Relaxed structures from a DFT study of these cases, among others:
- the reaction ZrCl* + F* + SiCl4(g) → ZrCl2* + SiFCl3(g) at the added Zr atom (originally bonded to 6 F) on β-ZrF4(100) with one added ZrF4 unit
- the etch reaction ZrF4(s) + 2 HCl(g) → ZrF2Cl2(g) + 2 HF(g) of bulk ZrF4 (C2/c)
- the reaction Zr* + 4 F* + 2 SiCl4(g) → ZrF2Cl2(g) + 2 SiFCl3(g) at the added Zr atom (originally bonded to 6 F) on β-ZrF4(100) with one added ZrF4 unit
- the added Zr atom (originally bonded to 6 F) carrying 1 Cl (the surface has 1 F fewer) on β-ZrF4(100) with one added ZrF4 unit
- the added Zr atom (originally bonded to 6 F) carrying 2 Cl (the surface has 2 F fewer) on β-ZrF4(100) with one added ZrF4 unit
- the reaction Zr* + 4 F* → ZrF4(g) at the added Zr atom (originally bonded to 6 F) on β-ZrF4(100) with one added ZrF4 unit
- the reaction Zr* + 4 F* + 2 HCl(g) → ZrF2Cl2(g) + 2 HF(g) at the added Zr atom (originally bonded to 6 F) on β-ZrF4(100) with one added ZrF4 unit
- the reaction ZrCl* + F* + HCl(g) → ZrCl2* + HF(g) at the added Zr atom (originally bonded to 6 F) on β-ZrF4(100) with one added ZrF4 unit

They can include metastable forms and reference structures, such as a clean host or a free molecule. Learned potentials proposed many of the starting structures, and made any amorphous part.

A slab (2 Cl, 130 F and 33 Zr atoms), relaxed in r2SCAN+rVV10 with the first 54 atoms held:
165
Lattice="12.5928 0 0 3.1541 12.1914 0 0 0 35" pbc="T T F"
F 8.293 0.229 6.013
F 3.203 1.425 6
F 3.574 6.325 6.014
F 11.076 7.521 6
F 10.513 4.226 6.604
F 6.764 6.041 6.618
F 5.794 10.322 6.604
F 14.638 12.137 6.617
F 1.495 4.386 6.896
F 9.369 10.482 6.896
F 5.878 0.895 7.079
F 13.751 6.991 7.079
F 4.005 3.724 7.285
F 11.879 9.819 7.285
Zr 4.113 1.719 7.613
Zr 2.83 5.574 7.57
Zr 11.987 7.815 7.613
Zr 10.704 11.67 7.57
F 10.845 2.102 8.087
F 6.126 8.197 8.088
F 8.74 5.354 8.188
F 4.021 11.45 8.188
F 11.486 5.972 8.32
F 6.767 12.068 8.32
F 4.787 5.819 8.4
F 12.66 11.915 8.4
Zr 11.532 0.152 8.48
Zr 10.416 4.125 8.471
Zr 6.812 6.248 8.48
Zr 5.697 10.221 8.471
F 7.436 0.999 9.049
F 2.662 2.151 9
F 2.717 7.094 9.049
F 10.536 8.247 9.001
F 0.376 1.393 9.327
F 5.309 2.244 9.284
F 8.855 3.015 9.265
F 12.305 3.808 9.312
F 6.688 4.335 9.289
F 8.249 7.488 9.327
F 13.182 8.34 9.285
F 4.135 9.111 9.265
F 7.586 9.904 9.312
F 14.561 10.431 9.289
F 2.225 4.56 9.396
F 10.1 10.656 9.396
F 10.72 0.757 10.428
Zr 7.088 2.545 10.386
Zr 1.327 2.974 10.4
F 10.132 5.055 10.414
F 6.001 6.853 10.428
Zr 2.369 8.641 10.386
Zr 9.201 9.069 10.4
F 5.413 11.15 10.414
F 14.054 7.055 11.427
F 11.028 9.436 11.402
F 6.187 0.982 11.455
F 1.844 1.196 11.456
F 8.639 1.622 11.486
F 3.1 3.365 11.492
F 8.04 4.023 11.467
F 9.712 7.303 11.457
F 3.922 7.736 11.509
F 7.548 8.558 11.55
F 3.323 10.137 11.476
F 8.676 10.733 11.541
F 12.289 2.455 11.566
F 5.621 3.497 11.556
F 13.411 4.635 11.557
F 13.519 9.577 11.574
F 12.232 0.097 12.347
Zr 9.381 5.384 12.332
F 7.49 6.167 12.292
Zr 10.61 1.466 12.366
F 10.303 3.483 12.368
Zr 5.889 7.558 12.367
F 5.585 9.597 12.42
Zr 4.673 11.487 12.351
F 5.089 5.703 12.819
F 11.389 5.684 12.774
F 6.681 11.816 12.768
F 13.008 11.78 12.78
F 10.6 11.348 12.97
Zr 12.144 9.925 13.117
F 4.629 1.796 13.206
Zr 4.302 3.809 13.177
F 2.685 5.185 13.213
Zr 13.393 5.993 13.172
F 12.439 7.893 13.191
Zr 8.699 12.095 13.173
F 2.216 7.456 13.826
F 10.407 9.035 13.818
F 1.499 0.61 13.993
F 9.293 1.799 13.974
F 2.613 2.803 13.97
F 13.051 4.026 14.039
F 8.658 4.326 14.012
F 9.351 6.717 13.95
F 7.142 7.876 14.018
F 4.638 7.952 14.046
F 8.348 10.214 14.028
F 6.917 1.229 14.061
F 11.801 1.836 14.088
F 6.265 3.632 14.056
F 13.974 9.766 14.149
F 3.872 10.407 14.07
Zr 0.978 2.309 15.133
F 4.18 4.437 15.131
F 12.873 6.258 15.11
Zr 8.885 8.404 15.082
Zr 3.045 8.798 15.107
F 11.848 10.845 15.072
F 4.921 0.225 15.167
Zr 7.853 2.757 15.153
F 10.755 7.662 15.79
F 9.626 3.142 16.134
F 3.519 6.909 16.065
F 7.237 9.191 16.096
F 2.679 1.43 16.208
F 1.921 3.806 16.242
F 14.029 8.203 16.223
F 0.232 0.689 16.254
F 8.275 0.923 16.25
F 6.133 2.302 16.323
F 9.7 9.967 16.253
F 7.501 4.391 16.43
F 15.034 10.43 16.417
F 12.166 3.072 16.492
F 8.354 6.964 16.47
F 4.607 9.154 16.487
Zr 11.182 11.182 17.009
Zr 4.551 1.196 17.067
Zr 3.352 5.112 17.052
F 5.43 5.487 17.139
Zr 12.367 7.234 17.124
F 12.148 9.41 17.088
F 6.854 11.484 17.226
F 11.455 5.413 17.268
F 14.069 5.922 17.356
F 6.301 0.002 17.492
F 4.064 3.176 17.474
F 13.074 11.762 17.668
Zr 6.114 9.693 17.841
Zr 15.164 11.812 17.897
Zr 10.713 3.5 17.986
Zr 7.314 5.813 17.98
F 6.237 7.618 17.995
F 4.504 11.199 18.022
F 10.561 7.74 18.217
F 9.187 4.947 18.251
F 8.087 9.512 18.44
F 11.728 1.52 18.452
F 9.306 2.368 18.628
F 13.04 7.677 18.831
F 4.387 1.081 18.937
F 3.506 5.378 18.904
F 10.656 10.35 18.874
F 6.696 4.796 19.424
F 8.292 7.116 19.405
F 11.632 3.988 19.558
F 14.932 10.97 19.557
F 5.675 9.57 19.663
Zr 9.578 8.712 19.775
Cl 10.949 7.611 21.297
Cl 8.554 10.103 21.361

A slab (2 Cl, 130 F and 33 Zr atoms), relaxed in r2SCAN+rVV10 with the first 54 atoms held:
165
Lattice="12.5928 0 0 3.1541 12.1914 0 0 0 35" pbc="T T F"
F 8.293 0.229 6.013
F 3.203 1.425 6
F 3.574 6.325 6.014
F 11.076 7.521 6
F 10.513 4.226 6.604
F 6.764 6.041 6.618
F 5.794 10.322 6.604
F 14.638 12.137 6.617
F 1.495 4.386 6.896
F 9.369 10.482 6.896
F 5.878 0.895 7.079
F 13.751 6.991 7.079
F 4.005 3.724 7.285
F 11.879 9.819 7.285
Zr 4.113 1.719 7.613
Zr 2.83 5.574 7.57
Zr 11.987 7.815 7.613
Zr 10.704 11.67 7.57
F 10.845 2.102 8.087
F 6.126 8.197 8.088
F 8.74 5.354 8.188
F 4.021 11.45 8.188
F 11.486 5.972 8.32
F 6.767 12.068 8.32
F 4.787 5.819 8.4
F 12.66 11.915 8.4
Zr 11.532 0.152 8.48
Zr 10.416 4.125 8.471
Zr 6.812 6.248 8.48
Zr 5.697 10.221 8.471
F 7.436 0.999 9.049
F 2.662 2.151 9
F 2.717 7.094 9.049
F 10.536 8.247 9.001
F 0.376 1.393 9.327
F 5.309 2.244 9.284
F 8.855 3.015 9.265
F 12.305 3.808 9.312
F 6.688 4.335 9.289
F 8.249 7.488 9.327
F 13.182 8.34 9.285
F 4.135 9.111 9.265
F 7.586 9.904 9.312
F 14.561 10.431 9.289
F 2.225 4.56 9.396
F 10.1 10.656 9.396
F 10.72 0.757 10.428
Zr 7.088 2.545 10.386
Zr 1.327 2.974 10.4
F 10.132 5.055 10.414
F 6.001 6.853 10.428
Zr 2.369 8.641 10.386
Zr 9.201 9.069 10.4
F 5.413 11.15 10.414
F 14.06 7.06 11.436
F 11.02 9.435 11.413
F 6.194 0.977 11.454
F 1.843 1.193 11.456
F 8.641 1.626 11.483
F 3.096 3.361 11.492
F 5.617 3.498 11.548
F 8.037 4.03 11.464
F 9.712 7.303 11.455
F 3.925 7.739 11.512
F 3.32 10.139 11.476
F 8.674 10.73 11.547
F 12.291 2.455 11.565
F 13.408 4.637 11.557
F 7.55 8.556 11.552
F 13.515 9.58 11.567
Zr 9.383 5.389 12.33
F 7.49 6.172 12.309
F 12.231 0.096 12.351
Zr 10.61 1.468 12.362
F 10.304 3.485 12.364
Zr 5.892 7.559 12.374
F 5.583 9.593 12.416
Zr 4.671 11.484 12.351
F 5.085 5.702 12.812
F 11.389 5.686 12.776
F 6.678 11.803 12.77
F 13.006 11.783 12.773
F 10.599 11.342 12.985
Zr 12.153 9.925 13.118
F 4.624 1.794 13.181
Zr 4.298 3.809 13.171
F 2.681 5.18 13.204
Zr 13.392 5.993 13.182
F 12.447 7.895 13.195
Zr 8.694 12.092 13.172
F 2.218 7.445 13.851
F 10.428 9.035 13.85
F 1.5 0.612 13.99
F 9.286 1.802 13.96
F 2.623 2.797 13.987
F 6.257 3.631 14.037
F 13.054 4.017 14.033
F 8.655 4.331 14
F 9.358 6.725 13.953
F 7.148 7.901 14.033
F 6.904 1.223 14.062
F 11.795 1.838 14.085
F 4.64 7.944 14.054
F 13.999 9.765 14.137
F 8.366 10.219 14.054
F 3.887 10.4 14.074
Zr 0.973 2.304 15.13
Zr 7.847 2.761 15.13
F 4.167 4.454 15.122
F 12.865 6.247 15.116
Zr 8.899 8.401 15.106
Zr 3.051 8.798 15.123
F 11.892 10.836 15.067
F 4.875 0.239 15.154
F 10.753 7.651 15.823
F 9.612 3.158 16.123
F 3.5 6.933 16.092
F 0.216 0.682 16.23
F 8.279 0.95 16.221
F 2.655 1.419 16.236
F 1.902 3.811 16.244
F 13.992 8.22 16.228
F 7.293 9.191 16.161
F 6.12 2.309 16.305
F 9.736 9.966 16.288
F 7.471 4.398 16.375
F 15.085 10.406 16.43
F 12.154 3.067 16.486
F 8.348 6.936 16.466
F 4.655 9.154 16.49
Zr 3.333 5.113 17.047
Zr 11.211 11.226 16.986
Zr 4.547 1.2 17.06
F 5.402 5.504 17.097
F 12.119 9.426 17.149
Zr 12.351 7.245 17.161
F 11.449 5.419 17.298
F 6.886 11.472 17.283
F 6.303 0.007 17.419
F 14.059 5.939 17.373
F 4.052 3.181 17.458
F 13.147 11.817 17.517
Zr 7.282 5.764 17.949
Zr 6.135 9.675 17.884
Zr 15.194 11.815 17.9
Zr 10.71 3.477 17.98
F 6.252 7.596 18.013
F 4.529 11.208 18.043
F 9.157 4.884 18.217
F 10.508 7.759 18.261
F 11.794 1.522 18.475
F 9.336 2.29 18.594
F 8.08 9.469 18.59
F 4.448 1.107 18.936
F 3.51 5.368 18.898
F 12.977 7.646 18.893
F 6.646 4.647 19.313
F 8.239 6.947 19.444
Cl 10.899 10.671 19.475
F 14.869 10.922 19.518
F 11.572 3.99 19.574
F 5.603 9.528 19.68
Zr 9.509 8.504 19.935
F 10.691 7.515 20.999
Cl 8.334 9.497 21.702

A slab (2 Cl, 130 F and 33 Zr atoms), relaxed in r2SCAN+rVV10 with the first 54 atoms held:
165
Lattice="12.5928 0 0 3.1541 12.1914 0 0 0 35" pbc="T T F"
F 8.293 0.229 6.013
F 3.203 1.425 6
F 3.574 6.325 6.014
F 11.076 7.521 6
F 10.513 4.226 6.604
F 6.764 6.041 6.618
F 5.794 10.322 6.604
F 14.638 12.137 6.617
F 1.495 4.386 6.896
F 9.369 10.482 6.896
F 5.878 0.895 7.079
F 13.751 6.991 7.079
F 4.005 3.724 7.285
F 11.879 9.819 7.285
Zr 4.113 1.719 7.613
Zr 2.83 5.574 7.57
Zr 11.987 7.815 7.613
Zr 10.704 11.67 7.57
F 10.845 2.102 8.087
F 6.126 8.197 8.088
F 8.74 5.354 8.188
F 4.021 11.45 8.188
F 11.486 5.972 8.32
F 6.767 12.068 8.32
F 4.787 5.819 8.4
F 12.66 11.915 8.4
Zr 11.532 0.152 8.48
Zr 10.416 4.125 8.471
Zr 6.812 6.248 8.48
Zr 5.697 10.221 8.471
F 7.436 0.999 9.049
F 2.662 2.151 9
F 2.717 7.094 9.049
F 10.536 8.247 9.001
F 0.376 1.393 9.327
F 5.309 2.244 9.284
F 8.855 3.015 9.265
F 12.305 3.808 9.312
F 6.688 4.335 9.289
F 8.249 7.488 9.327
F 13.182 8.34 9.285
F 4.135 9.111 9.265
F 7.586 9.904 9.312
F 14.561 10.431 9.289
F 2.225 4.56 9.396
F 10.1 10.656 9.396
F 10.72 0.757 10.428
Zr 7.088 2.545 10.386
Zr 1.327 2.974 10.4
F 10.132 5.055 10.414
F 6.001 6.853 10.428
Zr 2.369 8.641 10.386
Zr 9.201 9.069 10.4
F 5.413 11.15 10.414
F 6.136 0.959 11.392
F 3.144 3.388 11.42
F 14.027 7.041 11.408
F 11.021 9.482 11.396
F 1.851 1.205 11.466
F 8.63 1.613 11.505
F 8.052 4.016 11.482
F 9.714 7.294 11.467
F 3.914 7.734 11.511
F 7.562 8.54 11.542
F 3.327 10.142 11.461
F 12.291 2.438 11.574
F 5.649 3.486 11.575
F 13.418 4.614 11.573
F 13.525 9.558 11.581
F 8.674 10.72 11.562
F 12.22 0.082 12.347
F 7.494 6.15 12.318
Zr 4.671 11.48 12.334
Zr 10.598 1.451 12.369
F 10.312 3.472 12.369
Zr 9.387 5.385 12.352
Zr 5.907 7.559 12.364
F 5.599 9.584 12.363
F 5.08 5.703 12.795
F 11.392 5.688 12.765
F 6.664 11.811 12.783
F 12.977 11.782 12.792
Zr 4.281 3.823 13.134
F 10.576 11.373 13.08
F 4.559 1.81 13.206
F 2.686 5.215 13.18
Zr 13.389 6.02 13.164
F 12.415 7.896 13.21
Zr 12.121 9.916 13.156
Zr 8.685 12.111 13.153
F 10.29 8.982 13.688
F 6.902 1.44 13.76
F 2.486 2.836 13.765
F 2.215 7.477 13.77
F 1.463 0.582 14.013
F 9.36 6.663 14.013
F 4.668 7.926 14.035
F 7.174 7.899 14.003
F 3.96 10.374 14.021
F 9.348 1.809 14.051
F 11.825 1.807 14.088
F 6.202 3.728 14.104
F 13.017 4.091 14.052
F 8.707 4.253 14.054
F 14.049 9.774 14.083
F 8.312 10.258 14.075
Zr 1.007 2.343 15.038
Zr 3.065 8.794 15.048
Zr 7.766 2.705 15.1
F 4.032 4.317 15.117
F 12.924 6.324 15.125
Zr 8.904 8.453 15.102
F 11.838 10.516 15.079
F 5.081 0.282 15.15
F 10.846 7.775 15.775
F 7.93 0.714 15.907
F 2.842 1.525 15.941
F 3.432 6.844 15.961
F 7.211 9.149 16.124
F 15.251 10.513 16.221
F 11.988 3.187 16.259
F 1.819 3.749 16.323
F 7.541 4.451 16.308
F 14.058 8.324 16.269
F 9.671 9.941 16.331
F 6.116 2.358 16.364
F 0.439 0.936 16.465
F 8.426 6.961 16.496
F 4.593 9.046 16.48
F 9.337 2.743 16.557
F 13.263 11.841 16.76
Zr 3.311 5.095 17.025
F 5.393 5.478 16.967
Zr 4.522 1.178 17.065
F 6.687 11.492 17.09
F 11.459 5.455 17.247
Zr 12.406 7.362 17.153
Zr 11.175 11.254 17.166
F 14.045 5.938 17.352
F 12.217 9.499 17.359
F 4.03 3.184 17.516
F 9.288 12.172 17.555
Zr 15.038 11.876 17.695
Zr 10.761 3.637 17.799
Zr 6.033 9.696 17.831
Zr 7.234 5.806 17.86
F 6.178 7.579 17.964
F 4.337 11.144 18.058
F 11.241 1.599 18.229
F 10.569 7.665 18.214
F 9.122 4.739 18.253
F 7.949 9.495 18.507
F 8.554 0.199 18.596
F 3.569 5.488 18.844
F 4.08 1.031 18.894
F 13.051 7.607 18.903
F 10.423 10.198 18.955
F 6.633 4.683 19.238
F 8.254 6.979 19.305
F 14.473 11.086 19.295
F 11.506 3.825 19.509
F 5.525 9.5 19.629
Zr 9.48 8.603 19.787
Cl 10.903 7.466 21.249
Cl 8.32 9.713 21.494

A slab (2 Cl, 130 F and 33 Zr atoms), relaxed in r2SCAN+rVV10 with the first 54 atoms held:
165
Lattice="12.5928 0 0 3.1541 12.1914 0 0 0 35" pbc="T T F"
F 8.293 0.229 6.013
F 3.203 1.425 6
F 3.574 6.325 6.014
F 11.076 7.521 6
F 10.513 4.226 6.604
F 6.764 6.041 6.618
F 5.794 10.322 6.604
F 14.638 12.137 6.617
F 1.495 4.386 6.896
F 9.369 10.482 6.896
F 5.878 0.895 7.079
F 13.751 6.991 7.079
F 4.005 3.724 7.285
F 11.879 9.819 7.285
Zr 4.113 1.719 7.613
Zr 2.83 5.574 7.57
Zr 11.987 7.815 7.613
Zr 10.704 11.67 7.57
F 10.845 2.102 8.087
F 6.126 8.197 8.088
F 8.74 5.354 8.188
F 4.021 11.45 8.188
F 11.486 5.972 8.32
F 6.767 12.068 8.32
F 4.787 5.819 8.4
F 12.66 11.915 8.4
Zr 11.532 0.152 8.48
Zr 10.416 4.125 8.471
Zr 6.812 6.248 8.48
Zr 5.697 10.221 8.471
F 7.436 0.999 9.049
F 2.662 2.151 9
F 2.717 7.094 9.049
F 10.536 8.247 9.001
F 0.376 1.393 9.327
F 5.309 2.244 9.284
F 8.855 3.015 9.265
F 12.305 3.808 9.312
F 6.688 4.335 9.289
F 8.249 7.488 9.327
F 13.182 8.34 9.285
F 4.135 9.111 9.265
F 7.586 9.904 9.312
F 14.561 10.431 9.289
F 2.225 4.56 9.396
F 10.1 10.656 9.396
F 10.72 0.757 10.428
Zr 7.088 2.545 10.386
Zr 1.327 2.974 10.4
F 10.132 5.055 10.414
F 6.001 6.853 10.428
Zr 2.369 8.641 10.386
Zr 9.201 9.069 10.4
F 5.413 11.15 10.414
F 14.063 7.055 11.43
F 11.016 9.43 11.417
F 6.188 0.983 11.46
F 1.845 1.194 11.457
F 8.639 1.623 11.483
F 3.099 3.365 11.487
F 5.614 3.497 11.546
F 8.037 4.027 11.465
F 9.712 7.302 11.455
F 3.926 7.739 11.511
F 3.322 10.139 11.477
F 8.67 10.737 11.537
F 12.293 2.453 11.566
F 13.413 4.633 11.566
F 7.551 8.556 11.554
F 13.517 9.58 11.568
Zr 9.384 5.388 12.329
F 7.492 6.17 12.301
F 12.231 0.096 12.351
Zr 10.611 1.467 12.361
F 10.305 3.483 12.357
Zr 5.892 7.558 12.373
F 5.585 9.595 12.418
Zr 4.672 11.485 12.352
F 5.087 5.702 12.819
F 11.39 5.683 12.777
F 6.678 11.809 12.775
F 13.006 11.782 12.768
F 10.596 11.336 12.972
Zr 12.152 9.926 13.118
F 4.624 1.793 13.208
Zr 4.298 3.807 13.169
F 2.685 5.189 13.218
Zr 13.393 5.999 13.184
F 12.443 7.893 13.174
Zr 8.696 12.087 13.173
F 2.214 7.464 13.836
F 10.449 9.033 13.882
F 1.497 0.607 13.995
F 9.294 1.801 13.963
F 2.599 2.803 13.959
F 6.267 3.63 14.023
F 8.665 4.332 13.997
F 9.359 6.73 13.952
F 7.144 7.882 14.032
F 8.363 10.197 14.025
F 6.915 1.217 14.059
F 11.801 1.84 14.087
F 13.046 4.038 14.054
F 4.642 7.952 14.053
F 3.881 10.401 14.076
F 13.98 9.765 14.154
Zr 0.976 2.308 15.129
Zr 7.849 2.762 15.127
F 4.173 4.417 15.126
F 12.859 6.283 15.119
Zr 8.888 8.397 15.107
Zr 3.053 8.798 15.124
F 11.881 10.879 15.056
F 4.91 0.213 15.165
F 10.715 7.638 15.866
F 3.492 6.903 16.044
F 9.615 3.164 16.12
F 7.262 9.195 16.13
F 8.287 0.96 16.237
F 2.684 1.431 16.206
F 1.908 3.805 16.247
F 0.241 0.694 16.258
F 6.122 2.314 16.295
F 14.029 8.216 16.251
F 9.716 9.988 16.254
F 7.469 4.409 16.353
F 15.07 10.433 16.417
F 12.154 3.075 16.488
F 8.32 6.942 16.48
F 4.631 9.127 16.525
Zr 3.339 5.114 17.042
Zr 11.201 11.222 16.974
Zr 4.556 1.204 17.063
F 5.405 5.55 17.063
F 12.134 9.423 17.083
Zr 12.36 7.257 17.167
F 11.465 5.432 17.32
F 6.876 11.479 17.265
F 14.064 5.931 17.374
F 6.311 0.029 17.458
F 4.065 3.19 17.469
F 13.109 11.784 17.61
Zr 6.15 9.681 17.88
Zr 15.187 11.811 17.906
Zr 10.707 3.492 17.977
Zr 7.27 5.746 17.952
F 6.291 7.603 18.05
F 4.522 11.19 18.044
F 9.162 4.923 18.181
F 10.551 7.801 18.322
F 11.757 1.52 18.465
F 8.13 9.489 18.502
F 9.315 2.337 18.601
F 4.411 1.104 18.935
F 3.539 5.401 18.887
F 13.039 7.696 18.869
F 10.742 10.506 18.87
F 6.615 4.469 19.159
F 14.905 10.934 19.54
F 11.569 3.988 19.577
F 5.705 9.58 19.701
Zr 9.716 8.924 19.886
Cl 8.219 6.904 20.156
F 11.076 8.336 21.03
Cl 8.696 10.397 21.399

A molecule (2 Cl, 2 F and 1 Zr atoms), relaxed in r2SCAN+rVV10:
5
pbc="F F F"
Zr -0.002 -0.091 -0.003
F 1.375 -1.209 -0.641
F -1.433 -1.177 0.57
Cl 0.79 1.168 1.801
Cl -0.73 1.309 -1.728
